Relaxed surfaces of Ta2B2Si (Pmmn)

Miller indices refer to the conventional cell with roughly a = 3.3 Å, b = 3.1 Å, c = 11.1 Å. A slab's termination, or an adsorbate's site, needn't be the most stable one. Unless it was free, the lattice is the bulk crystal's, which may come from another functional.

A (001) slab (4 B, 2 Si and 4 Ta atoms), relaxed in RPBE:
10
Lattice="3.1817 0 0 0 3.3052 0 0 0 24.7935" pbc="T T F"
Si 0.795 2.479 7.521
Ta 2.386 0.826 8.924
B 0.795 2.479 9.721
B 2.386 2.479 10.732
Ta 0.795 0.826 11.48
Ta 2.386 2.479 13.313
B 0.795 0.826 14.062
B 2.386 0.826 15.073
Ta 0.795 2.479 15.869
Si 2.386 0.826 17.272

A (001) slab with H added as an adsorbate (16 B, 1 H, 8 Si and 16 Ta atoms), relaxed in RPBE with the first 20 atoms held:
41
Lattice="0 6.6105 0 -6.3633 -3.3052 0 0 0 24.7935" pbc="T T F"
Si -5.568 -0.826 6.271
Si -2.386 -0.826 6.271
Si -5.568 2.479 6.271
Si -2.386 2.479 6.271
Ta -3.977 0.826 7.674
Ta -0.795 0.826 7.674
Ta -3.977 4.132 7.674
Ta -0.795 4.132 7.674
B -5.568 -0.826 8.471
B -2.386 -0.826 8.471
B -5.568 2.479 8.471
B -2.386 2.479 8.471
B -3.977 -0.826 9.482
B -3.977 2.479 9.482
B -0.795 2.479 9.482
B -0.795 5.784 9.482
Ta -5.568 -2.479 10.23
Ta -5.568 0.826 10.23
Ta -2.386 0.826 10.23
Ta -2.386 4.132 10.23
Ta -3.977 -0.821 12.061
Ta -3.977 2.473 12.061
Ta -0.795 2.479 12.074
Ta -0.795 5.784 12.074
B -5.563 -2.479 12.815
B -5.568 0.826 12.822
B -2.387 0.826 12.822
B -2.391 4.131 12.815
B -3.977 0.826 13.829
B -0.786 0.826 13.83
B -3.977 4.131 13.751
B -0.806 4.131 13.83
Ta -5.56 -0.836 14.628
Ta -2.395 -0.836 14.628
Ta -5.56 2.488 14.628
Ta -2.394 2.488 14.629
Si -3.979 0.825 16.037
Si -0.748 0.826 16.039
Si -0.843 4.131 16.041
Si -3.976 4.132 16.051
H -3.98 4.133 17.557

A (001) slab with H added as an adsorbate (16 B, 1 H, 8 Si and 16 Ta atoms), relaxed in RPBE with the first 20 atoms held:
41
Lattice="0 6.6105 0 -6.3633 -3.3052 0 0 0 24.7935" pbc="T T F"
Si -5.568 -0.826 6.271
Si -2.386 -0.826 6.271
Si -5.568 2.479 6.271
Si -2.386 2.479 6.271
Ta -3.977 0.826 7.674
Ta -0.795 0.826 7.674
Ta -3.977 4.132 7.674
Ta -0.795 4.132 7.674
B -5.568 -0.826 8.471
B -2.386 -0.826 8.471
B -5.568 2.479 8.471
B -2.386 2.479 8.471
B -3.977 -0.826 9.482
B -3.977 2.479 9.482
B -0.795 2.479 9.482
B -0.795 5.784 9.482
Ta -5.568 -2.479 10.23
Ta -5.568 0.826 10.23
Ta -2.386 0.826 10.23
Ta -2.386 4.132 10.23
Ta -3.984 -0.827 12.068
Ta -3.981 2.479 12.057
Ta -0.789 2.478 12.068
Ta -0.792 5.784 12.057
B -5.568 -2.477 12.823
B -5.568 0.821 12.819
B -2.385 0.826 12.801
B -2.387 4.131 12.801
B -3.983 0.821 13.828
B -0.79 0.831 13.83
B -3.983 4.136 13.83
B -0.79 4.127 13.828
Ta -2.363 -0.825 14.586
Ta -5.568 2.475 14.647
Ta -2.409 2.48 14.586
Ta -5.568 -0.828 14.706
Si -3.944 0.84 16.034
Si -0.815 0.808 16.043
Si -3.957 4.113 16.043
Si -0.829 4.145 16.034
H -5.568 2.518 16.476
